Relaxed structures from a DFT study of interstitial Zn at the Ga core of the 30° Shockley partial in GaAs (F-43m)

They can include metastable forms and reference structures, such as a clean host or a free molecule. Learned potentials proposed many of the starting structures, and made any amorphous part.

The defect in the perfect supercell (As288Ga288Zn), relaxed in r2SCAN:
577
Lattice="20.8284 -19.6372 0 20.8284 19.6372 0 0 0 16.0337" pbc="T T T"
As 20.829 -17.183 0.001
Ga 23.143 -16.366 0.001
As 16.199 -13.908 0.002
As 23.142 -13.911 0.001
Ga 18.514 -13.092 0.001
Ga 25.456 -13.094 0.001
As 11.571 -10.633 0.001
As 18.512 -10.638 0.001
As 25.454 -10.639 0.002
Ga 13.885 -9.817 0.001
Ga 20.825 -9.82 0.002
Ga 27.768 -9.821 0.001
As 13.885 -7.363 0.001
As 20.818 -7.366 0.003
As 27.755 -7.365 0.008
Ga 9.259 -6.544 0.001
Ga 16.198 -6.546 0.001
Ga 23.128 -6.547 0.007
Ga 30.067 -6.546 0.01
As 9.259 -4.09 0.001
As 16.199 -4.092 0.001
As 23.136 -4.092 0.003
As 37.036 -4.098 0.003
Ga 4.631 -3.272 0.001
Ga 11.572 -3.273 0.001
Ga 18.513 -3.275 0.001
Ga 25.449 -3.272 0.005
Ga 32.394 -3.256 0.011
As 4.63 -0.818 0.001
As 11.573 -0.819 0.001
As 18.515 -0.822 0
As 25.455 -0.817 0.002
As 32.395 -0.803 0.008
As 39.345 -0.819 0.001
Ga 0.002 -0.001 0.002
Ga 6.944 -0.001 0.001
Ga 13.887 -0.002 0
Ga 20.828 -0.001 0.001
Ga 27.767 0.008 0.005
Ga 34.715 0.004 0.001
As 6.944 2.453 0.001
As 13.888 2.452 0
As 20.83 2.453 0.001
As 27.769 2.462 0.003
As 34.714 2.459 0.002
Ga 9.259 3.271 0.001
Ga 16.203 3.267 0.001
Ga 23.143 3.273 0.001
Ga 30.081 3.287 0.007
Ga 37.029 3.275 0.001
As 9.259 5.725 0.001
As 16.204 5.719 0.004
As 23.144 5.727 0.001
As 30.083 5.738 0.004
Ga 11.576 6.543 0.003
Ga 18.517 6.543 0.002
Ga 25.457 6.548 0.001
Ga 32.4 6.55 0.002
As 11.581 8.995 0.002
As 18.518 8.998 0.003
As 25.459 9.002 0.001
Ga 13.909 9.785 0.035
Ga 20.832 9.818 0.003
Ga 27.772 9.822 0.001
As 20.838 12.273 0.004
As 27.774 12.276 0
Ga 16.24 13.081 0.035
Ga 23.149 13.092 0.002
As 23.146 15.546 0.001
Ga 18.519 16.362 0.003
As 13.969 12.214 0.129
Ga 19.671 -16.365 2.005
As 19.67 -13.911 2.005
As 26.616 -13.91 2.005
Ga 15.042 -13.09 2.006
Ga 21.985 -13.093 2.005
As 15.041 -10.636 2.005
As 21.983 -10.639 2.005
As 28.93 -10.637 2.004
Ga 10.414 -9.816 2.005
Ga 17.355 -9.819 2.005
Ga 24.297 -9.82 2.006
As 10.415 -7.362 2.005
As 17.352 -7.365 2.006
As 24.29 -7.365 2.008
As 31.249 -7.363 2.004
Ga 33.572 -6.556 2.038
Ga 12.728 -6.545 2.005
Ga 19.664 -6.547 2.006
Ga 26.602 -6.545 2.009
As 5.789 -4.089 2.005
As 12.729 -4.091 2.005
As 19.668 -4.093 2.006
As 26.611 -4.09 2.005
As 33.559 -4.098 2.004
Ga 8.102 -3.272 2.005
Ga 15.042 -3.274 2.004
Ga 21.981 -3.273 2.006
Ga 28.926 -3.271 2.002
Ga 35.872 -3.276 2.001
As 1.161 -0.818 2.006
As 8.102 -0.818 2.005
As 15.044 -0.821 2.004
As 21.984 -0.819 2.005
As 28.926 -0.815 2.006
As 35.871 -0.82 2.004
Ga 3.474 0.001 2.005
Ga 10.416 -0.001 2.005
Ga 17.359 -0.005 2.004
Ga 24.297 0.001 2.005
Ga 31.238 0.012 2.009
Ga 38.186 -0.001 2.004
As 17.36 2.447 2.005
As 3.473 2.455 2.005
As 10.416 2.452 2.005
As 24.299 2.456 2.005
As 31.239 2.465 2.008
As 38.185 2.454 2.005
Ga 5.787 3.273 2.005
Ga 12.731 3.268 2.006
Ga 19.673 3.27 2.005
Ga 26.612 3.277 2.006
Ga 33.556 3.277 2.006
As 12.734 5.721 2.006
As 19.675 5.724 2.005
As 26.614 5.731 2.006
As 33.556 5.73 2.006
Ga 8.102 6.545 2.004
Ga 15.055 6.521 2.019
Ga 21.988 6.545 2.005
Ga 28.926 6.554 2.007
As 15.063 8.966 2.028
As 21.99 8.999 2.005
As 28.928 9.007 2.006
Ga 10.418 9.819 2.001
Ga 17.369 9.811 2.013
Ga 24.303 9.82 2.005
As 17.397 12.267 2.028
As 24.308 12.274 2.005
Ga 19.699 13.089 2.019
Ga 26.619 13.094 2.005
As 19.68 15.545 2.007
Ga 21.991 16.365 2.006
As 20.829 -17.183 4.009
Ga 23.144 -16.365 4.009
As 16.199 -13.91 4.009
As 23.143 -13.91 4.009
Ga 18.513 -13.093 4.009
Ga 25.458 -13.092 4.009
As 11.57 -10.634 4.009
As 18.512 -10.638 4.009
As 25.457 -10.637 4.008
Ga 13.884 -9.818 4.009
Ga 20.825 -9.82 4.009
Ga 27.772 -9.818 4.007
As 13.883 -7.364 4.009
As 20.821 -7.366 4.009
As 27.769 -7.363 4.007
Ga 9.259 -6.544 4.009
Ga 16.195 -6.546 4.009
Ga 23.133 -6.546 4.009
Ga 30.086 -6.546 4.001
As 9.259 -4.09 4.009
As 16.198 -4.092 4.009
As 23.139 -4.091 4.009
As 30.084 -4.09 4.006
As 37.033 -4.093 4.006
Ga 4.634 -3.271 4.009
Ga 11.572 -3.273 4.009
Ga 18.511 -3.275 4.009
Ga 25.453 -3.271 4.008
Ga 32.4 -3.273 4.001
As 4.632 -0.817 4.009
As 11.573 -0.82 4.009
As 18.515 -0.822 4.009
As 25.454 -0.817 4.009
As 32.398 -0.816 4.008
As 39.344 -0.819 4.009
Ga 0.002 -0.001 4.009
Ga 6.946 0.001 4.009
Ga 13.887 -0.004 4.009
Ga 20.827 -0.001 4.009
Ga 27.768 0.003 4.008
Ga 34.713 0 4.007
As 13.889 2.448 4.009
As 6.945 2.455 4.009
As 20.829 2.453 4.01
As 27.769 2.458 4.009
As 34.713 2.455 4.009
Ga 9.259 3.272 4.009
Ga 16.207 3.256 4.013
Ga 23.142 3.273 4.009
Ga 30.081 3.282 4.009
Ga 37.028 3.272 4.009
As 9.26 5.727 4.009
As 16.213 5.705 4.016
As 23.144 5.727 4.01
As 30.083 5.735 4.01
Ga 11.575 6.542 4.008
Ga 18.522 6.538 4.013
Ga 25.457 6.549 4.01
Ga 32.398 6.549 4.009
As 11.575 8.997 4.006
As 18.527 8.992 4.014
As 25.459 9.003 4.01
Ga 13.893 9.808 4.014
Ga 20.839 9.815 4.013
Ga 27.771 9.824 4.009
As 13.898 12.265 4.029
As 20.854 12.27 4.017
As 27.774 12.277 4.009
Ga 16.212 13.089 4.014
Ga 23.161 13.092 4.013
As 23.15 15.547 4.009
Ga 18.519 16.363 4.008
Ga 19.672 -16.365 6.013
As 19.671 -13.911 6.013
As 26.615 -13.91 6.013
Ga 15.042 -13.091 6.013
Ga 21.985 -13.093 6.013
As 15.041 -10.636 6.013
As 21.983 -10.639 6.012
As 28.93 -10.637 6.012
Ga 10.414 -9.815 6.013
Ga 17.355 -9.819 6.013
Ga 24.297 -9.82 6.011
As 10.415 -7.362 6.014
As 17.351 -7.365 6.012
As 24.291 -7.365 6.01
As 31.245 -7.366 6.004
Ga 12.728 -6.545 6.014
Ga 19.663 -6.547 6.011
Ga 26.604 -6.545 6.006
Ga 33.559 -6.547 6.003
As 5.789 -4.089 6.014
As 12.729 -4.091 6.014
As 19.668 -4.093 6.012
As 26.611 -4.09 6.011
As 33.559 -4.092 6.004
Ga 8.103 -3.272 6.014
Ga 15.042 -3.275 6.014
Ga 21.98 -3.273 6.011
Ga 28.927 -3.272 6.01
Ga 35.875 -3.274 6.009
As 1.16 -0.818 6.013
As 8.102 -0.818 6.013
As 15.044 -0.821 6.014
As 21.984 -0.819 6.013
As 28.926 -0.816 6.011
As 35.871 -0.819 6.012
Ga 3.474 0.001 6.013
Ga 10.416 -0.001 6.013
Ga 17.36 -0.008 6.015
Ga 24.297 0.002 6.012
Ga 31.238 0.009 6.007
Ga 38.187 -0.001 6.013
As 17.363 2.443 6.017
As 3.473 2.455 6.013
As 10.416 2.453 6.013
As 24.299 2.456 6.013
As 31.24 2.463 6.01
As 38.186 2.454 6.013
Ga 5.787 3.273 6.013
Ga 12.732 3.267 6.012
Ga 19.674 3.268 6.015
Ga 26.611 3.278 6.011
Ga 33.556 3.276 6.011
As 12.733 5.72 6.011
As 19.677 5.722 6.017
As 26.613 5.732 6.013
As 33.556 5.73 6.013
Ga 8.102 6.545 6.013
Ga 15.051 6.529 6.012
Ga 21.99 6.544 6.016
Ga 28.925 6.555 6.012
As 15.056 8.981 6.009
As 21.993 8.998 6.017
As 28.928 9.007 6.013
Ga 10.417 9.815 6.009
Ga 17.367 9.812 6.015
Ga 24.305 9.819 6.016
As 17.38 12.268 6.009
As 24.312 12.274 6.017
Ga 19.69 13.09 6.013
Ga 26.622 13.094 6.016
As 19.68 15.545 6.011
Ga 21.992 16.365 6.013
As 20.83 -17.183 8.017
Ga 23.144 -16.365 8.017
As 16.199 -13.908 8.017
As 23.142 -13.911 8.017
Ga 18.513 -13.092 8.017
Ga 25.456 -13.094 8.017
As 11.571 -10.633 8.017
As 18.511 -10.638 8.017
As 25.453 -10.639 8.015
Ga 13.885 -9.817 8.017
Ga 20.825 -9.821 8.016
Ga 27.767 -9.822 8.015
As 13.884 -7.363 8.018
As 20.817 -7.366 8.014
As 27.756 -7.366 8.011
Ga 9.26 -6.544 8.019
Ga 16.198 -6.546 8.018
Ga 23.127 -6.546 8.009
Ga 30.069 -6.549 7.993
As 9.259 -4.09 8.018
As 16.199 -4.092 8.018
As 23.135 -4.092 8.014
As 30.084 -4.09 8.014
As 37.041 -4.093 8.01
Ga 4.632 -3.272 8.018
Ga 11.572 -3.273 8.018
Ga 18.513 -3.276 8.018
Ga 25.448 -3.272 8.01
Ga 32.397 -3.256 7.993
As 4.631 -0.818 8.017
As 11.573 -0.819 8.018
As 18.516 -0.823 8.02
As 25.455 -0.817 8.015
As 32.396 -0.803 8.011
As 39.346 -0.818 8.017
Ga 0.003 0 8.017
Ga 6.945 -0.001 8.017
Ga 13.887 -0.003 8.018
Ga 20.829 -0.002 8.018
Ga 27.767 0.008 8.011
Ga 34.715 0.005 8.015
As 6.944 2.454 8.017
As 13.888 2.451 8.018
As 20.83 2.452 8.02
As 27.769 2.462 8.014
As 34.714 2.459 8.015
Ga 9.259 3.27 8.017
Ga 16.204 3.263 8.018
Ga 23.143 3.272 8.019
Ga 30.08 3.288 8.01
Ga 37.029 3.275 8.017
As 9.258 5.725 8.017
As 16.207 5.715 8.018
As 23.145 5.726 8.02
As 30.083 5.739 8.014
Ga 11.576 6.536 8.015
Ga 18.519 6.541 8.019
Ga 25.458 6.548 8.019
Ga 32.399 6.551 8.016
As 11.577 8.989 8.01
As 18.521 8.996 8.02
As 25.46 9.002 8.02
Ga 13.899 9.787 8.01
Ga 20.835 9.817 8.019
Ga 27.773 9.822 8.019
As 13.932 12.24 7.956
As 20.842 12.271 8.018
As 27.775 12.276 8.02
Ga 16.235 13.09 8.01
Ga 23.153 13.092 8.018
As 23.147 15.547 8.018
Ga 18.525 16.364 8.015
Ga 33.615 -6.587 9.935
Ga 19.674 -16.363 10.021
As 19.671 -13.909 10.021
As 26.611 -13.915 10.021
Ga 15.044 -13.088 10.021
Ga 21.984 -13.094 10.021
As 15.042 -10.634 10.021
As 21.981 -10.639 10.02
As 28.919 -10.647 10.02
Ga 10.415 -9.816 10.022
Ga 17.356 -9.818 10.021
Ga 24.293 -9.823 10.018
As 10.416 -7.362 10.023
As 17.354 -7.364 10.021
As 24.275 -7.368 10.013
As 31.221 -7.389 9.988
Ga 12.729 -6.545 10.022
Ga 19.667 -6.547 10.021
Ga 26.579 -6.545 10
As 5.788 -4.09 10.022
As 12.729 -4.091 10.022
As 19.67 -4.094 10.022
As 26.6 -4.091 10.015
As 33.574 -4.063 9.988
Ga 8.102 -3.272 10.022
Ga 15.043 -3.274 10.022
Ga 21.983 -3.274 10.021
Ga 28.907 -3.258 10.005
Ga 35.891 -3.258 10.009
As 1.159 -0.819 10.021
As 8.101 -0.819 10.022
As 15.044 -0.82 10.022
As 21.986 -0.82 10.022
As 28.924 -0.805 10.015
As 35.877 -0.806 10.02
Ga 3.473 -0.001 10.021
Ga 10.416 -0.001 10.022
Ga 17.358 -0.004 10.023
Ga 24.299 0 10.021
Ga 31.23 0.033 10.001
Ga 38.193 0.006 10.022
As 17.36 2.45 10.024
As 3.471 2.452 10.021
As 10.416 2.453 10.021
As 24.301 2.455 10.023
As 31.237 2.48 10.014
As 38.188 2.46 10.021
Ga 5.785 3.268 10.021
Ga 12.73 3.269 10.022
Ga 19.673 3.271 10.023
Ga 26.613 3.277 10.021
Ga 33.558 3.281 10.019
As 12.731 5.723 10.022
As 19.674 5.725 10.024
As 26.615 5.73 10.023
As 33.557 5.734 10.021
Ga 8.097 6.536 10.022
Ga 15.049 6.532 10.02
Ga 21.987 6.545 10.024
Ga 28.928 6.551 10.022
As 15.052 8.983 10.019
As 21.989 8.999 10.024
As 28.929 9.005 10.023
Ga 10.408 9.795 10.009
Ga 17.363 9.815 10.022
Ga 24.302 9.82 10.023
As 17.376 12.27 10.019
As 24.305 12.274 10.024
Ga 19.686 13.091 10.02
Ga 26.617 13.094 10.023
As 19.676 15.546 10.022
Ga 21.989 16.364 10.022
As 20.828 -17.185 12.026
Ga 23.141 -16.369 12.026
As 16.203 -13.901 12.026
As 23.136 -13.916 12.026
Ga 18.517 -13.088 12.026
Ga 25.449 -13.104 12.026
As 25.44 -10.652 12.025
As 11.572 -10.634 12.026
As 18.514 -10.635 12.026
Ga 13.886 -9.817 12.026
Ga 20.827 -9.819 12.026
Ga 27.753 -9.849 12.027
As 13.885 -7.363 12.026
As 20.822 -7.365 12.026
As 27.674 -7.396 12.021
Ga 29.965 -6.59 12.026
Ga 9.259 -6.544 12.027
Ga 16.199 -6.546 12.026
Ga 23.134 -6.545 12.026
As 9.258 -4.09 12.026
As 16.2 -4.092 12.026
As 23.138 -4.092 12.025
As 30.048 -4.065 12.022
As 37.03 -4.09 12.022
Ga 4.63 -3.272 12.026
Ga 11.572 -3.273 12.026
Ga 18.514 -3.275 12.026
Ga 25.451 -3.272 12.025
Ga 32.402 -3.146 12.026
As 4.63 -0.819 12.026
As 11.573 -0.819 12.026
As 18.516 -0.821 12.027
As 25.457 -0.818 12.026
As 39.345 -0.818 12.026
As 32.397 -0.717 12.021
Ga 0.002 -0.002 12.026
Ga 6.944 -0.001 12.026
Ga 13.887 -0.002 12.026
Ga 20.829 -0.001 12.026
Ga 27.769 0.006 12.025
Ga 34.736 0.027 12.027
As 6.944 2.453 12.026
As 13.888 2.452 12.027
As 20.83 2.453 12.027
As 27.77 2.46 12.026
As 34.721 2.475 12.025
Ga 9.258 3.27 12.026
Ga 16.202 3.269 12.028
Ga 23.143 3.273 12.027
Ga 30.082 3.283 12.026
Ga 37.036 3.284 12.026
As 9.258 5.724 12.026
As 16.203 5.722 12.029
As 23.144 5.727 12.028
As 30.085 5.735 12.026
Ga 11.573 6.544 12.025
Ga 18.516 6.544 12.028
Ga 25.457 6.548 12.027
Ga 32.4 6.55 12.026
As 11.571 8.998 12.021
As 18.517 8.999 12.029
As 25.459 9.002 12.027
Ga 13.895 9.798 12.022
Ga 20.831 9.818 12.028
Ga 27.772 9.822 12.027
As 13.927 12.243 12.037
As 20.834 12.273 12.029
As 27.774 12.276 12.027
Ga 16.222 13.089 12.022
Ga 23.147 13.092 12.028
As 23.146 15.546 12.027
Ga 18.516 16.363 12.026
Ga 32.506 -5.804 12.223
Ga 19.675 -16.362 14.031
As 19.671 -13.908 14.031
As 26.609 -13.917 14.03
Ga 15.044 -13.088 14.031
Ga 21.985 -13.093 14.031
As 28.919 -10.651 14.031
As 15.042 -10.634 14.031
As 21.981 -10.639 14.031
Ga 10.415 -9.816 14.031
Ga 17.356 -9.818 14.031
Ga 24.294 -9.823 14.033
As 10.415 -7.362 14.03
As 17.354 -7.364 14.03
As 24.278 -7.367 14.036
Ga 12.729 -6.545 14.03
Ga 19.667 -6.547 14.031
Ga 26.584 -6.545 14.048
As 5.788 -4.09 14.03
As 12.729 -4.091 14.03
As 19.67 -4.093 14.03
As 26.601 -4.091 14.033
Ga 8.102 -3.272 14.03
Ga 15.043 -3.274 14.03
Ga 21.983 -3.273 14.031
Ga 28.908 -3.258 14.038
Ga 35.888 -3.258 14.032
As 1.158 -0.819 14.031
As 8.101 -0.818 14.03
As 15.044 -0.82 14.03
As 21.986 -0.819 14.03
As 28.924 -0.805 14.034
As 35.881 -0.805 14.031
Ga 3.472 -0.002 14.031
Ga 10.416 -0.001 14.03
Ga 17.358 -0.003 14.03
Ga 24.299 0 14.03
Ga 31.232 0.029 14.048
Ga 38.193 0.009 14.03
As 17.36 2.45 14.031
As 3.47 2.451 14.03
As 10.416 2.453 14.03
As 24.3 2.455 14.031
As 31.238 2.477 14.036
As 38.19 2.462 14.031
Ga 5.784 3.267 14.031
Ga 12.73 3.271 14.03
Ga 19.673 3.271 14.031
Ga 26.613 3.277 14.031
Ga 33.558 3.281 14.033
As 12.731 5.725 14.03
As 19.673 5.726 14.031
As 26.614 5.73 14.031
As 33.557 5.734 14.031
Ga 8.095 6.535 14.03
Ga 15.047 6.541 14.034
Ga 21.987 6.546 14.031
Ga 28.927 6.551 14.031
As 15.045 8.993 14.039
As 21.988 9 14.032
As 28.929 9.005 14.031
Ga 10.406 9.798 14.031
Ga 17.358 9.818 14.033
Ga 24.301 9.82 14.031
As 17.364 12.273 14.039
As 24.305 12.274 14.031
Ga 19.677 13.09 14.035
Ga 26.617 13.094 14.031
As 19.674 15.545 14.03
Ga 21.987 16.363 14.03
As 31.225 -7.393 14.065
As 33.579 -4.066 14.065
Zn 33.688 -6.64 14.254
As 30.081 -4.088 16.031
